Relaxed point defects in GeSe2Ba4 (I-42d)

Each is one defect in a periodic cell, named by the atoms that it adds and removes. Nearby atoms may have rearranged, and its site needn't be the most stable one. Unless it was free, the lattice is the bulk crystal's, which may come from another functional.

Ba in place of one Ge atom (Ba33Ge7Se16, charge +6), relaxed in r2SCAN:
56
Lattice="-9.98 9.98 0 9.98 9.98 0 0 9.98 -10.1319" pbc="T T T"
Ba -2.991 19.255 -9.776
Ba 3.009 20.721 -9.74
Ba 6.297 19.329 -9.59
Ba -6.295 20.549 -9.534
Se -3.518 12.518 -8.909
Se -6.487 17.407 -8.916
Se 3.716 17.447 -8.932
Se -3.726 22.479 -8.933
Ba 3.086 14.312 -8.12
Ba 6.892 15.628 -8.139
Ba -3.211 15.754 -7.976
Ba 3.219 24.192 -7.985
Ge 0.026 24.853 -7.454
Ge -0.015 15.082 -7.432
Ba 0.63 18.194 -7.035
Ba -0.626 21.752 -7.008
Ba 0.675 7.988 -6.837
Ba -0.656 11.973 -6.843
Se -2.374 8.916 -6.559
Se -2.688 18.819 -6.631
Se 2.672 21.119 -6.6
Se 2.393 11.045 -6.531
Ba 5.476 11.838 -5.73
Ba -4.209 11.851 -5.664
Ba -5.754 18.089 -5.666
Ba 4.535 18.11 -5.731
Ge 4.999 14.97 -5.064
Ge -4.988 14.974 -4.906
Ba 1.847 14.576 -4.465
Ba -8.173 14.374 -4.379
Ba 8.142 15.376 -4.433
Ba -1.807 15.518 -4.325
Se 1.249 7.493 -3.732
Se -1.217 12.448 -3.746
Ba -2.23 19.132 -3.632
Ba 2.236 20.739 -3.6
Se -1.026 22.146 -3.451
Se 0.974 17.778 -3.402
Ba -1.79 9.243 -3.201
Ba 1.816 10.73 -3.188
Ge -4.887 9.933 -2.615
Ge 4.923 10.035 -2.58
Ba 4.461 6.916 -2.01
Ba -4.497 13.048 -1.999
Ba 5.635 13.116 -2.014
Ba 4.359 16.838 -2.003
Se -2.459 6.314 -1.256
Se 2.462 13.653 -1.272
Se -2.22 16.936 -1.071
Ba -0.022 20.027 -1.094
Se -7.824 12.875 -1.027
Ba 0.777 7.038 -0.541
Ba -0.766 12.943 -0.547
Ba -0.864 3.772 -0.257
Ba 0.826 16.202 -0.296
Ge 0.012 9.986 -0.013

Ba in place of one Ge atom (Ba33Ge7Se16, charge -2), relaxed in r2SCAN:
56
Lattice="-9.98 9.98 0 9.98 9.98 0 0 9.98 -10.1319" pbc="T T T"
Ge 0.037 19.969 -10.111
Ba -3.101 19.288 -9.657
Ba 6.728 19.297 -9.553
Ba 3.164 20.652 -9.608
Ba -6.673 20.568 -9.529
Se 3.829 17.469 -8.877
Se -3.825 22.451 -8.867
Se -6.177 17.431 -8.836
Se 6.152 22.487 -8.84
Ba 3.078 14.29 -8.183
Ba 6.881 15.649 -8.149
Ba -3.193 15.651 -8.111
Ba 3.15 24.291 -8.106
Ge -0.027 15.014 -7.571
Ge 0.012 24.894 -7.563
Ba 0.638 18.124 -7.068
Ba 0.629 8.069 -7.035
Ba -0.645 11.868 -6.981
Ba -0.616 21.769 -7.044
Se -2.563 18.728 -6.481
Se 2.541 21.179 -6.37
Se -2.482 8.782 -6.264
Se 2.484 11.203 -6.309
Ba -4.318 11.827 -5.614
Ba 5.613 11.854 -5.632
Ba -5.649 18.14 -5.598
Ba 4.386 18.119 -5.621
Ge -4.974 14.981 -5.058
Ge 5.003 14.976 -5.042
Ba -8.125 14.347 -4.518
Ba 1.874 14.358 -4.516
Ba -1.818 15.585 -4.496
Ba 8.148 15.58 -4.482
Se 1.186 7.492 -3.792
Se -1.176 12.478 -3.757
Se 1.161 17.483 -3.81
Se -1.167 22.453 -3.818
Ba -1.906 19.35 -3.427
Ba 1.943 20.604 -3.192
Ba -1.831 9.332 -3.068
Ba 1.83 10.619 -3.076
Ge -4.955 9.995 -2.562
Ge 4.966 9.957 -2.583
Ba 4.392 6.829 -2.003
Ba 5.695 13.073 -1.975
Ba -4.367 13.154 -1.994
Ba 4.281 16.861 -1.95
Se 2.492 3.949 -1.29
Se -2.509 15.953 -1.26
Se -2.491 6.226 -1.232
Se 2.51 13.77 -1.236
Ba -0.201 19.943 -0.714
Ba 0.64 16.625 -0.557
Ba -0.694 3.321 -0.486
Ba 0.712 6.872 -0.542
Ba -0.686 13.101 -0.507

Ba in place of one Ge atom (Ba33Ge7Se16, charge -4), relaxed in r2SCAN:
56
Lattice="-9.98 9.98 0 9.98 9.98 0 0 9.98 -10.1319" pbc="T T T"
Ba -0.007 9.962 -9.896
Ba -6.735 20.647 -9.664
Ba 6.724 19.241 -9.617
Ba -3.133 19.312 -9.609
Ba 3.157 20.614 -9.612
Se 3.793 17.44 -8.878
Se -3.778 22.443 -8.862
Se -6.03 17.479 -8.813
Se 6.075 22.441 -8.837
Ba 3.088 14.236 -8.153
Ba -3.166 15.608 -8.123
Ba 6.875 15.678 -8.122
Ba 3.162 24.336 -8.128
Ge -0.033 14.978 -7.592
Ge 0.042 24.923 -7.583
Ba 0.668 18.113 -7.102
Ba -0.627 21.809 -7.074
Ba 0.623 8.141 -6.958
Ba -0.643 11.842 -6.961
Se -2.502 18.722 -6.397
Se 2.521 21.097 -6.396
Se -2.537 8.778 -6.278
Se 2.502 11.173 -6.288
Ba -4.353 11.792 -5.618
Ba 5.614 11.852 -5.632
Ba -5.642 18.123 -5.595
Ba 4.333 18.098 -5.608
Ge -4.982 14.953 -5.051
Ge 4.983 14.96 -5.046
Ba -8.171 14.333 -4.537
Ba 1.855 14.346 -4.489
Ba -1.791 15.612 -4.516
Ba 8.13 15.601 -4.481
Se 1.183 17.46 -3.915
Se -1.23 22.477 -3.927
Se 1.217 7.469 -3.756
Se -1.154 12.486 -3.749
Ba -1.825 19.389 -3.224
Ba -1.855 9.336 -3.101
Ba 1.836 10.606 -3.072
Ba 1.863 20.582 -3.138
Ge 4.987 9.941 -2.559
Ge -4.946 10.034 -2.573
Ba 4.346 6.803 -1.993
Ba -4.325 13.149 -2.007
Ba 5.734 13.079 -1.969
Ba 4.225 16.905 -1.924
Se 2.553 3.864 -1.266
Se -2.55 6.273 -1.26
Se -2.557 16.046 -1.251
Se 2.556 13.755 -1.241
Ba -0.617 3.283 -0.617
Ba 0.606 6.794 -0.561
Ba 0.589 16.657 -0.629
Ba -0.612 13.165 -0.529
Ge 0.017 9.984 -0.019

Ba in place of one Ge atom (Ba33Ge7Se16, charge +3, atomic moments summing to 0.4 μB), loosely relaxed in r2SCAN:
56
Lattice="-9.98 9.98 0 9.98 9.98 0 0 9.98 -10.1319" pbc="T T T"
Ba -5.729 20.662 -9.839
Ba -8.919 20.421 -9.686
Ba -2.675 19.102 -9.57
Ba 6.85 19.287 -9.648
Ba 3.232 20.621 -9.605
Se -6.73 17.671 -8.978
Se 3.816 17.422 -8.917
Se -3.385 22.404 -8.871
Se 6.181 22.451 -8.907
Ba 6.783 15.571 -8.168
Ba 3.01 14.264 -8.103
Ba -3.256 15.599 -8.078
Ba 3.073 24.364 -8.12
Ge -0.096 14.994 -7.647
Ge -0.041 24.919 -7.52
Ba 0.696 18.118 -7.036
Ba -0.65 21.812 -6.969
Ba 0.534 8.017 -6.846
Ba -0.957 12.025 -6.756
Se 2.297 11.128 -6.595
Se -2.538 8.844 -6.366
Se 2.482 21.091 -6.389
Se -2.507 18.723 -6.349
Ba -4.461 11.78 -5.659
Ba 5.519 11.785 -5.676
Ba -5.694 18.129 -5.688
Ba 4.368 18.051 -5.666
Ge 4.919 14.902 -5.089
Ge -5.035 14.969 -5.088
Ba -8.197 14.297 -4.484
Ba 1.79 14.365 -4.485
Ba 8.062 15.563 -4.523
Ba -1.877 15.693 -4.497
Se -1.184 22.464 -3.761
Se 1.197 7.429 -3.74
Se 1.133 17.481 -3.696
Se -1.223 12.55 -3.639
Ba -1.923 19.368 -3.178
Ba 1.898 20.601 -3.24
Ba -1.877 9.337 -3.115
Ba 1.781 10.623 -3.107
Ge -4.944 9.992 -2.685
Ge 4.949 10.015 -2.641
Ba 5.543 13.16 -2.084
Ba -4.306 13.286 -2.148
Ba 4.297 6.967 -2.049
Ba 4.27 16.864 -1.989
Se -2.524 6.199 -1.253
Se -2.588 16.242 -1.272
Se 2.473 13.81 -1.245
Se -7.621 13.186 -1.079
Ba -0.961 3.374 -0.489
Ba 0.741 6.81 -0.532
Ba -0.617 12.979 -0.474
Ba 0.517 16.497 -0.486
Ge 0.194 9.902 -0.071

Ba in place of one Ge atom (Ba33Ge7Se16, charge +1, atomic moments summing to 1 μB), loosely relaxed in r2SCAN:
56
Lattice="-9.98 9.98 0 9.98 9.98 0 0 9.98 -10.1319" pbc="T T T"
Ge -0.001 19.957 -10.097
Ba -3.167 19.332 -9.72
Ba 6.643 19.353 -9.586
Ba -6.811 20.592 -9.648
Ba 3.102 20.665 -9.641
Se -6.187 17.426 -8.867
Se 3.84 17.522 -8.885
Se -3.82 22.501 -8.91
Se -3.784 12.539 -8.831
Ba 6.923 15.675 -8.17
Ba 3.169 14.38 -8.138
Ba -3.158 15.703 -8.089
Ba 3.236 24.244 -8.033
Ge 0.02 15.019 -7.524
Ge 0.038 24.879 -7.515
Ba 0.622 18.164 -7.05
Ba 0.633 8.079 -6.997
Ba -0.639 21.775 -7.01
Ba -0.686 11.896 -6.949
Se -2.633 18.797 -6.577
Se 2.409 11.148 -6.411
Se 2.55 21.162 -6.399
Se -2.441 8.862 -6.339
Ba 5.496 11.846 -5.71
Ba 4.457 18.148 -5.658
Ba -4.294 11.842 -5.6
Ba -5.719 18.114 -5.633
Ge 5.023 14.988 -5.063
Ge -4.943 14.992 -4.995
Ba -8.111 14.36 -4.477
Ba 1.879 14.424 -4.505
Ba -1.771 15.544 -4.45
Ba 8.174 15.477 -4.46
Se 1.165 7.472 -3.793
Se -1.182 12.47 -3.751
Se 1.095 17.575 -3.612
Se -1.088 22.276 -3.592
Ba -2.181 19.188 -3.545
Ba 2.009 20.703 -3.264
Ba -1.815 9.278 -3.096
Ba 1.776 10.635 -3.114
Ge -4.922 10.009 -2.588
Ge 4.869 9.984 -2.606
Ba 4.386 6.827 -2.001
Ba -4.345 13.131 -2
Ba 5.693 13.051 -1.98
Ba 4.316 16.88 -2.002
Se 2.521 3.872 -1.235
Se -2.457 6.172 -1.25
Se 2.511 13.705 -1.229
Se -2.341 16.515 -1.237
Ba -0.327 19.489 -0.902
Ba 0.734 6.91 -0.542
Ba -0.688 13.029 -0.501
Ba -0.657 3.358 -0.387
Ba 0.878 16.417 -0.357

Ba in place of one Ge atom (Ba33Ge7Se16, charge +5, atomic moments summing to 0.3 μB), relaxed in r2SCAN:
56
Lattice="-9.98 9.98 0 9.98 9.98 0 0 9.98 -10.1319" pbc="T T T"
Ba -5.658 20.715 -9.751
Ba 6.623 19.214 -9.681
Ba -8.871 20.345 -9.684
Ba -2.657 19.08 -9.562
Ba 3.195 20.671 -9.635
Se -6.857 17.728 -9.017
Se 3.809 17.448 -8.923
Se 6.311 22.406 -8.932
Se -3.332 22.406 -8.845
Ba 6.769 15.554 -8.152
Ba 3.01 14.297 -8.1
Ba -3.25 15.587 -8.061
Ba 3.069 24.363 -8.105
Ge -0.089 14.998 -7.629
Ge -0.052 24.92 -7.519
Ba 0.703 18.122 -7.022
Ba -0.646 21.802 -6.961
Ba 0.567 7.949 -6.726
Se 2.28 11.094 -6.729
Ba -0.907 12.026 -6.737
Se 2.516 21.133 -6.459
Se -2.484 8.904 -6.429
Se -2.509 18.716 -6.349
Ba -4.429 11.795 -5.69
Ba 5.497 11.784 -5.682
Ba -5.685 18.136 -5.707
Ba 4.409 18.062 -5.68
Ge 4.92 14.903 -5.086
Ge -5.042 14.974 -5.087
Ba -8.199 14.303 -4.476
Ba 1.786 14.426 -4.469
Ba 8.066 15.504 -4.497
Ba -1.878 15.695 -4.489
Se 1.185 7.42 -3.695
Se -1.265 12.541 -3.676
Se -1.098 22.389 -3.659
Se 1.112 17.537 -3.648
Ba 1.959 20.647 -3.387
Ba -1.957 19.312 -3.211
Ba -1.893 9.311 -3.105
Ba 1.758 10.633 -3.137
Ge 4.925 10.017 -2.665
Ge -4.978 9.987 -2.625
Ba 4.283 6.974 -2.074
Ba 5.54 13.148 -2.081
Ba -4.315 13.306 -2.138
Ba 4.264 16.863 -1.972
Se -2.523 6.242 -1.256
Se -2.586 16.294 -1.256
Se 2.462 13.799 -1.24
Se -7.652 13.046 -1.008
Ba -0.959 3.533 -0.481
Ba 0.771 6.865 -0.515
Ba -0.648 12.95 -0.507
Ba 0.529 16.392 -0.499
Ge 0.187 9.916 -0.09

Ba in place of one Ge atom (Ba33Ge7Se16, charge -1, atomic moments summing to 0.3 μB), relaxed in r2SCAN:
56
Lattice="-9.98 9.98 0 9.98 9.98 0 0 9.98 -10.1319" pbc="T T T"
Ge 0.032 19.969 -10.082
Ba -3.126 19.301 -9.689
Ba 6.754 19.303 -9.611
Ba 3.197 20.624 -9.636
Ba -6.709 20.572 -9.549
Se 3.832 17.473 -8.871
Se -3.813 22.445 -8.868
Se -6.208 17.415 -8.846
Se 6.151 22.496 -8.84
Ba 3.104 14.311 -8.166
Ba 6.856 15.632 -8.154
Ba -3.204 15.664 -8.102
Ba 3.147 24.264 -8.096
Ge -0.012 15.029 -7.538
Ge -0.001 24.873 -7.54
Ba 0.622 8.079 -7.032
Ba -0.632 11.843 -7.009
Ba 0.627 18.15 -7.045
Ba -0.629 21.778 -7.035
Se -2.608 18.763 -6.503
Se 2.561 21.14 -6.412
Se -2.468 8.807 -6.304
Se 2.473 11.21 -6.308
Ba 5.559 11.856 -5.67
Ba -4.287 11.829 -5.616
Ba -5.703 18.122 -5.611
Ba 4.438 18.129 -5.638
Ge -4.972 14.975 -5.06
Ge 5.006 14.98 -5.048
Ba -8.122 14.358 -4.503
Ba 1.872 14.386 -4.505
Ba -1.81 15.55 -4.481
Ba 8.159 15.547 -4.485
Se 1.173 7.484 -3.796
Se -1.157 12.463 -3.778
Se 1.041 17.551 -3.681
Se -1.061 22.374 -3.693
Ba -2.028 19.261 -3.445
Ba 2.031 20.675 -3.242
Ba -1.808 9.311 -3.098
Ba 1.806 10.629 -3.078
Ge -4.901 9.982 -2.586
Ge 4.915 9.955 -2.597
Ba 4.389 6.817 -1.999
Ba -4.368 13.139 -1.986
Ba 5.715 13.054 -1.972
Ba 4.267 16.871 -1.961
Se 2.514 3.972 -1.271
Se -2.511 15.967 -1.257
Se -2.483 6.232 -1.243
Se 2.501 13.765 -1.244
Ba -0.15 19.975 -0.842
Ba 0.732 6.91 -0.548
Ba -0.687 13.07 -0.516
Ba -0.69 3.397 -0.4
Ba 0.655 16.602 -0.441

Ba in place of one Ge atom (Ba33Ge7Se16, charge -3, atomic moments summing to 0.4 μB), relaxed in r2SCAN:
56
Lattice="-9.98 9.98 0 9.98 9.98 0 0 9.98 -10.1319" pbc="T T T"
Ba -0.01 10.056 -9.916
Ba -3.134 19.301 -9.616
Ba 6.653 19.291 -9.562
Ba -6.672 20.594 -9.579
Ba 3.148 20.624 -9.614
Se 3.766 17.437 -8.889
Se -3.746 22.455 -8.875
Se 6.059 22.473 -8.85
Se -6.033 17.437 -8.843
Ba 3.086 14.252 -8.178
Ba 6.886 15.66 -8.153
Ba -3.167 15.613 -8.13
Ba 3.155 24.316 -8.122
Ge -0.031 14.994 -7.582
Ge 0.03 24.888 -7.565
Ba 0.66 18.121 -7.096
Ba -0.637 21.782 -7.069
Ba 0.622 8.081 -6.967
Ba -0.636 11.869 -6.955
Se -2.509 18.725 -6.389
Se 2.519 21.094 -6.389
Se -2.508 8.798 -6.269
Se 2.488 11.182 -6.282
Ba -4.351 11.797 -5.62
Ba 5.606 11.847 -5.647
Ba -5.652 18.124 -5.61
Ba 4.356 18.097 -5.626
Ge -4.982 14.956 -5.051
Ge 4.989 14.962 -5.062
Ba -8.163 14.328 -4.527
Ba 1.862 14.337 -4.517
Ba -1.811 15.624 -4.532
Ba 8.147 15.59 -4.495
Se 1.188 17.466 -3.871
Se -1.222 22.437 -3.887
Se 1.217 7.471 -3.761
Se -1.146 12.509 -3.752
Ba -1.89 19.352 -3.207
Ba 1.896 20.612 -3.153
Ba -1.836 9.345 -3.081
Ba 1.824 10.607 -3.068
Ge -4.937 10.011 -2.559
Ge 4.954 9.952 -2.563
Ba 4.345 6.806 -2.001
Ba 5.702 13.082 -1.988
Ba -4.326 13.152 -2.015
Ba 4.281 16.857 -1.963
Se 2.541 3.86 -1.284
Se -2.522 6.222 -1.261
Se 2.526 13.789 -1.252
Se -2.527 16.07 -1.278
Ba -0.648 3.29 -0.589
Ba 0.631 6.806 -0.562
Ba 0.629 16.709 -0.588
Ba -0.634 13.137 -0.518
Ge 0.013 9.976 -0.015

Se in place of one Ge atom (Ba64Ge15Se33, charge +2), relaxed in r2SCAN:
112
Lattice="9.98 9.98 -10.1319 9.98 9.98 10.1319 9.98 -9.98 -10.1319" pbc="T T T"
Ba 19.299 1.876 -17.092
Se 17.498 -1.152 -16.526
Ba 15.589 1.842 -15.74
Ba 21.809 4.363 -14.638
Se 18.777 2.502 -13.927
Ba 18.114 -0.64 -13.205
Ge 14.972 0.004 -12.674
Ba 14.342 -3.132 -12.129
Ba 15.597 3.148 -12.126
Ba 14.352 6.825 -12.142
Ba 24.32 6.819 -12.14
Se 12.431 -6.285 -11.376
Se 22.46 3.807 -11.395
Se 12.448 3.856 -11.394
Se 17.465 6.19 -11.392
Ba 10.642 -3.104 -10.678
Ba 19.325 3.147 -10.667
Ba 20.597 6.832 -10.675
Ba 10.675 6.759 -10.624
Ge 9.982 0.001 -10.128
Ba 16.821 -0.639 -9.594
Ba 13.134 0.636 -9.59
Ba 16.857 9.32 -9.586
Ba 26.721 9.286 -9.64
Se 13.776 -2.497 -8.872
Se 16.148 2.498 -8.872
Se 13.676 7.531 -8.892
Se 23.816 7.51 -8.872
Ba 13.134 -5.613 -8.125
Ba 13.139 4.354 -8.128
Ba 23.107 4.361 -8.144
Ba 16.827 5.623 -8.136
Ge 9.975 -5.019 -7.618
Ge 9.986 5.021 -7.618
Ge 19.963 4.988 -7.592
Ba 10.615 -1.852 -7.065
Ba 19.326 1.842 -7.061
Ba 9.353 1.851 -7.065
Ba 20.6 8.137 -7.054
Ba 19.322 11.823 -7.053
Ba 10.644 8.104 -6.965
Se 12.443 11.141 -6.394
Se 7.494 -1.189 -6.331
Se 17.461 -1.186 -6.338
Se 12.471 1.192 -6.331
Se 17.468 8.787 -6.338
Se 22.453 11.175 -6.338
Ba 14.327 -1.848 -5.615
Ba 15.594 1.845 -5.626
Ba 5.639 1.851 -5.618
Ba 14.353 8.137 -5.608
Ba 24.33 8.144 -5.605
Ba 15.592 11.818 -5.608
Ge 4.994 4.994 -5.063
Ge 14.974 4.989 -5.076
Ge 14.97 14.969 -5.062
Ba 8.134 -4.343 -4.515
Ba 11.835 4.34 -4.516
Ba 21.809 4.37 -4.525
Ba 8.14 5.612 -4.507
Ba 18.128 5.61 -4.528
Ba 21.801 14.346 -4.527
Se 11.167 -2.491 -3.803
Se 8.795 2.489 -3.802
Se 11.163 7.478 -3.799
Se 21.149 7.488 -3.798
Se 18.771 12.471 -3.796
Se 18.805 2.461 -3.739
Ba 18.083 -0.665 -3.172
Ba 8.127 -0.633 -3.067
Ba 11.833 0.631 -3.068
Ba 18.115 9.338 -3.083
Ba 11.822 10.619 -3.073
Ba 21.802 10.619 -3.081
Ge 4.96 0.007 -2.512
Ge 15.001 -0.005 -2.513
Ge 14.967 9.977 -2.539
Ba 5.625 3.161 -2.009
Ba 15.594 3.154 -2.011
Ba 14.35 6.829 -1.993
Ba 15.604 13.111 -1.999
Se 12.479 3.793 -1.262
Se 17.496 6.129 -1.262
Se 7.485 6.176 -1.263
Se 17.512 16.268 -1.244
Ba 9.347 3.151 -0.541
Ba 19.268 3.226 -0.489
Ba 10.619 6.836 -0.539
Ba 19.303 13.087 -0.545
Ge 9.981 0.001 -0.012
Ge 9.983 9.981 -0.002
Ba 3.226 0.693 0.489
Ba 13.089 0.658 0.544
Ba 16.817 9.341 0.543
Ba 13.132 10.617 0.534
Se 16.261 2.451 1.24
Se 6.124 2.469 1.259
Se 13.794 7.482 1.261
Se 16.165 12.476 1.257
Ba 13.111 4.357 1.993
Ba 6.833 5.616 1.989
Ba 16.799 5.626 2.007
Ba 16.806 15.591 2.008
Ge 9.979 4.992 2.543
Ba 10.622 8.137 3.069
Se 12.485 11.17 3.794
Ba 14.35 8.139 4.507
Ge 14.97 4.993 5.055
Ba 8.14 5.608 5.606
Se 11.135 7.518 6.391
Ba 11.855 10.644 6.958
Se 9.981 9.982 10.127
